Relaxed surfaces of RhTe4Pr3 (R3m)

Miller indices refer to the conventional cell with roughly a = 9.1 Å, c = 11.1 Å. A slab's termination, or an adsorbate's site, needn't be the most stable one. Unless it was free, the lattice is the bulk crystal's, which may come from another functional.

A (10-11) slab (6 Pr, 2 Rh and 8 Te atoms), relaxed in r2SCAN+rVV10 with the first 7 atoms held:
16
Lattice="6.4485 0 0 0.0204 6.4484 0 0 0 25.3482" pbc="T T F"
Te 3.298 3.16 11.023
Te 0.029 6.439 11.01
Pr 0.094 3.256 11.12
Pr 3.212 6.365 11.12
Pr 3.212 3.247 14.228
Te 0.029 3.137 14.302
Te 3.332 6.429 14.302
Pr 3.242 3.216 7.743
Te 0.067 3.106 7.907
Te 3.363 6.391 7.907
Rh 4.782 1.672 9.488
Rh 4.779 1.675 15.958
Pr 0.051 3.365 17.375
Pr 3.104 6.408 17.375
Te 3.247 3.212 17.578
Te 6.333 0.116 17.87

A (11-20) slab (9 Pr, 3 Rh and 12 Te atoms), relaxed in r2SCAN+rVV10:
24
Lattice="6.4485 0 0 -0.0408 9.105 0 0 0 29.4246" pbc="T T F"
Te 0.101 7.128 7.754
Pr 3.347 6.66 8.046
Te 3.188 0.003 10.061
Te 3.134 4.525 10.158
Rh 1.651 6.914 10.189
Pr 6.389 0.005 10.267
Pr 3.241 2.263 12.329
Te 6.407 6.796 12.392
Te 6.434 2.272 12.463
Pr 3.232 6.835 12.507
Te 3.156 0.032 14.712
Rh 1.622 2.359 14.712
Te 3.148 4.491 14.712
Pr 6.351 4.625 14.712
Pr 3.232 6.835 16.918
Te 6.434 2.272 16.962
Te 6.407 6.796 17.033
Pr 3.241 2.263 17.096
Pr 6.389 0.005 19.157
Rh 1.651 6.914 19.235
Te 3.134 4.525 19.266
Te 3.188 0.003 19.364
Pr 3.347 6.66 21.378
Te 0.101 7.128 21.671
